Relaxed structures: amorphous Al68Si27P5 oxide

A learned potential made each cell by melting and quenching, and DFT then relaxed it at 0 K.

A cell of the glass, with its volume free (Al26O64P2Si10), relaxed in r2SCAN+rVV10:
102
Lattice="11.0281 0 0 0 11.0281 0 0 0 11.0281" pbc="T T T"
O 5.462 4.984 0.038
Si 8.968 0.476 0.127
O 1.877 6.104 0.051
O 0.193 4.014 0.508
O 10.319 6.511 0.53
O 3.876 7.884 0.611
O 3.754 11.023 0.58
Si 0.569 5.545 0.749
Al 4.696 9.444 0.665
O 9.286 1.779 0.947
O 6.397 7.385 0.883
Al 6.78 4.218 0.997
O 8.045 10.564 1.087
O 1.256 0.207 1.251
Al 9.904 3.283 1.364
O 5.77 2.836 1.546
Al 3.994 3.314 1.5
O 8.466 4.367 1.451
Al 5.06 6.25 1.507
Si 2.689 0.475 1.876
O 3.65 5.074 1.909
O 5.793 9.705 1.983
O 3.034 2.016 2.127
O 6.311 5.235 2.355
O 0.961 5.622 2.419
Si 7.156 10.531 2.432
Al 6.637 7.987 2.564
Al 2.626 6.168 2.939
O 10.461 3.213 3.068
Al 7.916 5.221 3.147
O 5.066 7.315 3.128
O 2.295 7.87 3.104
O 3.004 10.474 3.078
O 6.947 0.846 3.206
Al 6.367 2.437 3.179
O 7.858 6.976 3.435
O 7.632 9.338 3.431
Al 10.993 4.818 3.618
O 7.582 3.479 3.828
Si 2.441 9.211 3.966
O 4.914 2.751 4.058
O 9.389 5.106 4.2
Al 9.208 3.257 4.422
O 3.417 5.811 4.52
Al 8.092 8.177 4.753
O 1.158 9.639 4.813
Al 4.627 7.237 4.873
O 0.931 5.004 5.023
O 3.756 8.961 5.036
P 4.437 2.353 5.45
O 3.003 2.905 5.537
Al 2.579 4.605 5.524
O 4.589 0.834 5.572
O 6.48 7.864 5.556
O 9.478 8.674 5.598
O 9.639 2.334 5.721
Al 0.066 9.039 6.037
Al 4.081 10.297 6.213
O 5.241 3.097 6.507
Al 0.544 5.896 6.597
O 4.484 6.811 6.66
O 0.856 7.612 6.728
O 2.157 5.278 7.087
O 10.087 5.34 7.117
Al 5.885 7.737 7.207
O 2.836 10.83 7.2
Al 10.172 2.012 7.294
O 0.803 1.546 7.387
O 7.627 4.512 7.368
O 5.11 9.443 7.447
O 7.199 1.577 7.559
Al 6.569 3.203 7.647
O 0.566 9.875 7.728
O 9.386 0.453 7.824
Si 1.497 0.233 7.899
Al 3.388 6.198 7.907
Si 9.063 4.635 8.125
O 7.23 10.302 8.35
P 8.015 0.622 8.39
O 9.607 3.149 8.484
Al 1.028 8.272 8.502
O 6.334 7.269 8.753
O 2.687 7.522 8.801
Si 5.641 10.235 8.8
O 3.987 4.977 8.924
O 4.812 0.53 9.092
O 10.801 7.271 9.091
O 6.01 3.233 9.286
O 1.927 0.517 9.544
O 8.906 5.51 9.516
O 7.986 0.979 9.894
Si 4.794 4.048 9.875
Al 3.563 1.106 10.145
Si 9.632 6.868 10.094
O 5.706 9.385 10.203
Al 6.86 7.861 10.265
O 8.553 8.025 10.34
O 1.443 8.996 10.291
O 10.198 10.739 10.51
Al 2.506 7.617 10.583
O 3.818 2.874 10.675
Al 0.847 10.568 10.748

A cell of the glass, with its volume free (Al26O64P2Si10), relaxed in r2SCAN+rVV10:
102
Lattice="10.7149 0 0 0 10.7149 0 0 0 10.7149" pbc="T T T"
Si 5.499 1.202 0.284
Al 3.888 5.36 0.283
O 2.366 8.203 0.28
O 0.251 10.558 0.494
P 10.256 3.126 0.604
O 6.081 10.427 0.573
Al 8.72 7.577 0.808
O 10.654 7.144 0.9
O 2.272 5.632 0.963
O 6.874 8.165 1.023
O 9.633 1.893 1.262
O 7.789 5.936 1.26
O 2.864 10.496 1.272
O 4.545 1.841 1.441
O 5.092 4.931 1.495
Al 6.096 6.545 1.612
O 0.051 4.065 1.661
Si 10.532 0.643 1.912
Al 2.981 8.79 1.892
O 2.764 3.272 2.062
Al 2.834 1.382 2.22
Al 6.091 9.484 2.202
Al 4.518 3.481 2.3
O 4.622 8.472 2.348
Al 1.571 4.575 2.36
Si 0.232 7.464 2.501
O 1.125 1.218 2.597
O 9.378 7.961 2.612
O 1.48 8.427 2.778
O 9.434 10.609 2.756
O 6.27 0.357 3.011
O 6.113 3.046 3.184
O 0.516 6.055 3.278
O 6.302 6.308 3.478
O 7.085 8.867 3.598
Al 8.806 9.287 3.635
O 3.966 1.461 3.815
Si 5.659 1.555 3.777
O 4.306 4.484 3.876
Al 6.131 4.668 4.082
O 1.707 4.235 4.258
Al 6.351 7.67 4.687
Al 0.246 5.213 4.866
Si 3.145 4.446 4.995
O 9.521 4.347 5.07
O 9.544 9.108 5.169
O 2.031 1.282 5.408
O 5.759 1.68 5.413
O 6.727 4.383 5.649
O 4.855 7.736 5.571
Al 3.777 1.519 5.705
O 3.086 5.869 5.697
O 7.453 7.785 6.018
O 10.332 1.231 6.134
O 3.647 3.333 6.086
Si 8.551 8.89 6.407
P 1.059 0.823 6.462
Al 6.441 2.906 6.481
O 0.555 5.879 6.451
Si 3.885 6.98 6.567
O 1.164 10.027 6.631
Al 8.884 4.245 6.657
O 8.002 10.338 6.912
O 8.089 2.606 7.036
O 4.127 0.51 7.083
Al 8.905 1.043 7.165
O 2.871 7.862 7.413
O 8.388 5.636 7.575
O 4.633 5.921 7.69
O 9.285 8.22 7.736
O 1.435 1.513 7.805
O 5.418 3.154 7.86
O 10.375 3.883 7.884
Al 3.87 4.141 7.862
O 2.165 4.261 7.947
Si 0.838 5.141 7.85
Al 1.847 9.121 7.935
Si 8.438 7 8.376
Si 4.374 10.711 8.576
Al 0.21 2.375 8.688
O 9.704 0.974 8.794
O 6.928 7.573 8.857
O 5.584 9.696 8.852
O 0.875 6.148 9.11
Al 5.701 6.337 9.066
O 2.917 10.083 9.06
O 0.657 9.218 9.24
Al 5.773 3.408 9.554
O 6.695 4.91 9.553
O 4.563 1.231 9.651
O 4.153 4.184 9.717
Al 9.942 10.137 9.737
O 8.952 6.604 9.889
Al 6.738 9.115 10.068
O 8.57 9.239 10.346
O 0.661 2.706 10.35
O 9.16 3.752 10.479
Al 8.152 5.131 10.492
Al 1.877 9.876 10.544
O 6.581 2.346 10.646
O 4.907 6.746 10.576
Al 1.334 6.806 10.621

A cell of the glass, with its volume free (Al24O61P2Si10), relaxed in r2SCAN+rVV10:
97
Lattice="10.3929 0 0 0 10.3929 0 0 0 10.3929" pbc="T T T"
O 6.555 0.362 0.027
O 1.259 0.782 0.142
O 1.712 5.42 0.324
O 4.147 1.706 0.525
O 3.97 6.55 0.514
Si 2.064 3.83 0.65
Al 4.88 0.114 0.653
O 9.264 1.235 0.788
Si 7.605 4.505 1.126
Al 0.186 5.938 1.174
Al 7.594 1.319 1.296
O 0.744 3.126 1.279
O 7.197 2.994 1.366
O 9.231 4.793 1.384
O 0.427 7.74 1.52
O 3.212 3.716 1.743
Al 0.566 1.278 1.816
O 3.106 8.536 1.785
P 3.888 7.238 1.859
Al 3.66 2.074 2.171
O 6.94 5.454 2.289
O 5.279 7.62 2.299
O 4.77 0.106 2.414
O 8.095 8.389 2.364
O 2.288 0.97 2.526
Al 6.916 7.207 2.65
Al 10.065 3.792 2.706
O 7.227 0.718 2.92
O 0.83 5.229 2.924
O 3.218 6.312 2.904
Al 3.157 9.865 3.026
O 10.111 10.19 2.985
Al 0.33 8.51 3.187
O 0.034 2.212 3.366
Al 8.192 9.722 3.504
O 4.541 2.258 3.737
O 8.589 4.029 3.74
Si 2.179 5.471 3.859
O 1.867 8.973 3.945
Al 5.637 0.436 4.143
O 5.12 4.619 4.119
Al 6.868 4.87 4.076
O 2.775 3.98 4.32
O 9.918 7.558 4.331
O 6.82 6.671 4.372
O 6.582 9.225 4.481
Al 10.179 0.986 4.565
P 4.229 3.516 4.618
O 3.926 10.183 4.715
O 8.856 10.329 5.102
O 2.035 6.262 5.218
Si 8.74 3.839 5.408
Si 6.709 7.914 5.463
Al 2.423 9.642 5.467
O 1.177 0.585 5.72
O 6.402 1.314 5.672
O 7.162 4.092 5.658
O 9.189 2.297 5.784
O 9.706 5.055 5.763
Al 9.438 6.841 5.817
O 4.359 3.13 6.068
Al 8.049 0.942 6.284
O 8.036 7.798 6.316
O 5.376 7.844 6.388
Al 1.808 6.851 6.813
O 1.731 2.853 6.927
O 2.293 8.596 6.863
Al 5.646 2.335 7.008
Si 1.241 1.369 7.203
O 0.108 6.932 7.272
O 8.134 5.528 7.847
O 7.811 0.512 7.966
Si 5.385 7.619 8.004
O 2.411 0.55 8.074
O 5.256 0.978 8.113
O 10.311 1.184 8.07
O 6.31 3.484 8.134
O 2.414 5.656 8.053
Al 1.641 4.014 8.194
O 5.679 6.086 8.326
Al 9.715 5.773 8.422
Si 6.824 4.945 8.528
O 3.869 7.73 8.567
Al 2.794 9.176 8.565
Si 6.461 0.083 8.722
O 6.21 8.852 8.679
O 0.074 4.295 8.753
O 2.442 3.122 9.581
Al 2.813 6.559 9.571
O 1.676 8.046 9.563
Al 10.063 0.647 9.703
Al 2.838 1.235 9.771
O 9.724 9.338 9.785
O 3.698 9.951 9.891
O 9.873 6.673 9.994
O 7.13 5.066 10.128
Si 0.178 8.127 10.27

A cell of the glass, with its volume free (Al26O64P2Si10), relaxed in r2SCAN+rVV10:
102
Lattice="10.7577 0 0 0 10.7577 0 0 0 10.7577" pbc="T T T"
O 7.552 7.154 0.024
Al 3.36 5.409 0.055
O 3.902 0.189 0.348
Si 5.877 7.435 0.337
Al 5.553 10.504 0.313
Si 8.733 2.595 0.357
O 1.634 9.547 0.356
O 8.409 9.665 0.422
O 4.94 3.381 0.479
Al 0.465 6.536 0.67
O 10.291 8.054 0.862
O 9.661 3.808 0.966
O 2.749 4.537 1.505
Al 8.527 7.823 1.457
Si 0.625 9.129 1.517
O 8.601 1.585 1.668
O 6.291 10.559 1.926
Al 8.134 10.599 1.911
Si 5.479 3.62 1.961
O 8.701 6.156 2.03
O 5.84 7.562 2.013
O 0.394 5.539 2.111
O 10.657 10.446 2.132
O 1.849 1.474 2.159
Si 9.613 4.879 2.186
Al 2.721 2.956 2.335
O 5.575 5.129 2.489
O 1.304 8.176 2.586
O 6.743 2.858 2.651
O 8.47 8.86 2.849
O 4.369 2.892 2.988
O 3.393 6.572 3.032
Si 0.739 0.763 3.056
Al 1.934 5.408 3.145
Si 5.093 6.536 3.092
O 3.919 9.293 3.176
Al 5.406 10.045 3.435
Al 8.516 2.129 3.458
O 9.438 3.995 3.547
Al 2.736 8.173 3.541
O 1.755 3.683 3.634
O 8.297 0.298 3.688
O 10.431 1.794 3.729
Al 5.8 2.35 4.126
O 1.441 10.662 4.235
Al 0.19 3.412 4.321
Si 8.077 9.542 4.321
O 5.109 0.749 4.388
O 6.523 9.281 4.541
O 1.236 5.968 4.682
O 5.348 6.72 4.652
O 7.495 2.395 4.887
O 2.26 8.333 5.28
O 8.936 9.22 5.631
Si 1.867 9.924 5.582
O 5.207 2.769 5.825
Al 4.557 1.108 6.018
O 0.189 3.212 6.004
Al 1.756 6.571 6.225
O 3.181 10.71 6.219
O 7.536 4.675 6.283
Al 4.759 6.854 6.293
Al 6.948 3.023 6.424
O 3.34 5.817 6.604
O 7.581 7.159 6.715
O 0.782 9.933 6.727
O 2.5 3.251 7.05
O 4.575 8.332 7.094
P 1.009 3.555 7.231
Al 8.343 8.669 7.159
P 7.19 5.782 7.252
O 5.671 5.815 7.43
O 5.235 0.321 7.466
O 0.835 5.099 7.462
Al 4.024 9.799 7.627
O 7.416 2.128 7.78
Al 3.781 4.381 7.772
O 1.337 7.472 7.878
O 7.83 10.053 8.21
Al 6.754 0.668 8.304
Al 1.056 9.203 8.26
O 0.382 2.782 8.364
O 5.038 3.409 8.47
O 7.896 5.511 8.572
O 9.194 8.109 8.689
O 2.71 9.854 8.86
Al 1.343 6.028 9.003
O 10.642 10.277 9.113
O 2.818 4.95 9.175
Al 0.195 1.332 9.332
Al 8.801 6.596 9.543
Al 9.004 9.736 9.545
Al 5.92 2.843 9.84
O 10.427 5.994 9.93
O 6.2 0.983 9.954
O 1.744 1.252 10.057
O 9.437 1.591 10.076
O 5.61 8.874 10.435
Si 2.547 10.675 10.37
O 7.444 3.322 10.551
O 4.878 6.268 10.685
O 1.995 6.643 10.669

A cell of the glass, with its volume free (Al26O64P2Si10), relaxed in r2SCAN+rVV10:
102
Lattice="10.6468 0 0 0 10.6468 0 0 0 10.6468" pbc="T T T"
O 7.962 0.48 0.048
O 10.191 2.964 0.234
O 3.728 6.734 0.265
Al 9.508 6.501 0.437
P 6.545 0.069 0.522
Al 6.899 4.235 0.526
O 6.388 9.185 0.473
Al 8.808 1.903 0.655
O 3.521 2.086 0.728
O 0.364 5.66 0.768
Al 4.975 8.224 1.034
O 5.302 4.381 1.093
O 2.212 4.339 1.317
Al 2.194 6.203 1.338
O 8.027 5.428 1.398
Al 0.122 8.601 1.447
Al 0.414 3.975 1.478
O 7.711 2.975 1.594
O 3.862 9.373 1.562
O 9.253 7.691 1.77
O 1.63 7.82 1.817
O 6.41 0.619 1.948
Si 2.782 2.884 1.853
O 5.936 7.032 1.915
O 1.216 2.284 2.019
O 0.824 10.072 2.22
O 9.299 1.215 2.269
Al 4.947 5.569 2.261
Al 7.702 6.983 2.425
Al 2.51 9.293 2.601
Al 0.301 1.011 2.786
O 3.35 6.088 2.759
Al 8.272 4.187 2.917
O 10.073 4.207 2.932
Al 7.626 1.39 3.033
O 3.282 2.972 3.374
O 5.767 5.053 3.729
O 7.547 8.161 3.719
O 8.374 5.77 3.856
O 3.09 0.27 4.055
O 7.604 2.901 4.087
O 0.986 6.456 4.127
O 2.942 8.445 4.139
O 7.707 0.158 4.229
Al 2.774 6.69 4.336
Al 10.21 5.362 4.415
O 0.773 1.318 4.508
Al 2.623 1.885 4.564
Si 7.049 9.44 4.656
O 5.486 9.344 4.873
Al 3.843 9.69 5.038
O 0.172 9.457 5.097
P 5.476 5.431 5.191
Al 8.023 7.093 5.168
O 4.046 5.934 5.339
Al 0.465 7.767 5.326
Al 6.722 2.764 5.62
O 10.487 4.17 5.631
O 9.694 6.805 5.642
Si 0.214 0.294 5.709
O 6.432 6.507 5.655
O 5.745 1.399 5.841
O 7.857 8.771 5.938
O 5.693 4.151 6.007
O 9.461 0.928 6.194
O 3.084 2.435 6.183
O 1.991 7.452 6.199
Al 4.384 1.366 6.831
O 3.605 10.3 6.826
O 1.18 0.406 6.993
O 2.184 4.991 7.038
O 7.852 2.726 7.161
Al 0.522 4.291 7.156
Si 8.616 1.211 7.538
Si 2.245 6.565 7.521
Al 8.02 9.091 7.643
O 7.502 5.35 7.692
O 7.552 0.095 7.84
Al 3.064 3.498 7.846
Si 2.294 10.328 7.917
O 9.705 8.731 7.956
O 1.359 3.065 8.269
Si 8.134 3.994 8.251
O 9.772 4.126 8.328
O 3.626 6.907 8.288
O 6.887 7.983 8.286
O 4.304 2.243 8.353
O 0.822 6.634 8.39
O 1.654 8.943 8.431
O 9.569 1.483 8.804
Si 7.181 6.535 8.81
Si 0.274 8.16 8.802
O 2.714 0.43 9.244
Al 10.613 2.772 9.211
O 3.594 4.53 9.214
Si 4.207 5.957 9.518
O 5.847 6.008 9.604
O 7.567 3.558 9.69
O 8.493 6.456 9.72
Al 4.01 1.394 9.902
O 5.548 0.665 10.198
O 10.568 8.16 10.382

A cell of the glass, with its volume free (Al25O62PSi11), relaxed in r2SCAN+rVV10:
99
Lattice="10.6135 0 0 0 10.6135 0 0 0 10.6135" pbc="T T T"
O 10.208 4.912 0.057
O 9.48 9.92 0.126
Al 5.023 10.36 0.056
O 6.762 9.89 0.167
O 4.323 4.275 0.407
Al 9.626 3.171 0.487
Al 8.096 0.289 0.601
Al 4.502 2.562 0.63
Al 2.452 8.029 0.556
Si 9.015 5.775 0.835
O 3.607 9.404 0.767
O 8.206 4.356 1.092
O 1.884 4.725 1.245
Al 0.26 9.661 1.196
O 3.596 6.705 1.336
Al 5.379 7.159 1.315
O 3.095 1.826 1.411
Al 1.318 2.029 1.542
Si 3.443 5.044 1.527
O 1.024 8.013 1.739
O 5.871 2.593 1.828
O 1.298 0.263 1.929
O 5.047 0.277 1.957
O 10.151 2.519 2.012
Al 3.177 0.06 2.061
Al 6.812 4.079 2.136
O 7.736 0.71 2.237
O 6.125 5.705 2.171
O 9.483 6.501 2.187
Si 6.255 1.152 2.634
O 9.777 9.181 2.795
Si 10.424 7.644 2.855
O 5.517 7.964 2.916
O 3.792 4.498 2.998
O 1.482 2.667 3.374
Si 10.415 2.719 3.618
O 7.351 3.442 3.622
O 3.155 9.752 3.621
Al 6.058 6.455 3.837
O 10.125 4.225 4.016
Al 2.702 3.711 4.081
O 6.102 0.99 4.249
O 9.891 1.422 4.344
O 0.179 7.054 4.28
Al 4.421 8.472 4.288
Al 9.661 10.32 4.301
O 7.355 5.771 4.744
Al 0.244 5.459 4.943
O 4.669 6.68 4.885
O 0.578 9.689 4.904
O 2.034 5.13 4.996
Si 2.154 9.615 5.022
O 8.028 10.118 5.035
Si 7.324 4.161 5.059
O 5.652 9.335 5.202
O 3.525 2.712 5.257
O 2.846 8.136 5.321
P 6.577 10.543 5.33
O 5.881 3.875 5.775
Al 3.189 6.379 5.81
O 2.738 0.077 6.032
O 8.408 3.514 6.005
Si 4.507 3.439 6.37
O 6.372 0.595 6.648
O 0.06 4.986 6.634
Al 2.766 1.551 6.84
O 3.653 4.751 6.852
O 1.494 2.75 6.993
Al 1.774 4.565 7.146
Al 9.228 4.23 7.296
O 2.036 6.449 7.25
O 4.356 2.198 7.463
O 2.199 8.839 8.109
O 8.372 5.401 8.152
O 0.047 10.366 8.207
Al 5.652 1.135 8.27
O 6.839 2.514 8.449
O 9.638 2.792 8.391
Si 1.415 7.441 8.356
O 10.418 7.571 8.467
O 7.973 8.45 8.511
O 8.183 0.379 8.624
O 2.18 0.989 8.636
Al 0.934 2.472 8.736
Al 8.779 6.894 8.774
O 5.273 9.977 8.82
Si 1.496 10.125 8.835
Si 8.254 1.951 8.852
O 1.552 4.213 8.895
Al 9.252 9.662 8.897
Al 6.461 8.772 9.377
O 1.863 6.827 9.875
O 4.966 1.425 10.039
Al 1.299 5.152 10.302
O 5.653 7.559 10.301
O 1.356 9.44 10.335
O 8.446 1.961 10.523
O 0.604 2.369 10.5
O 8.462 6.886 10.496
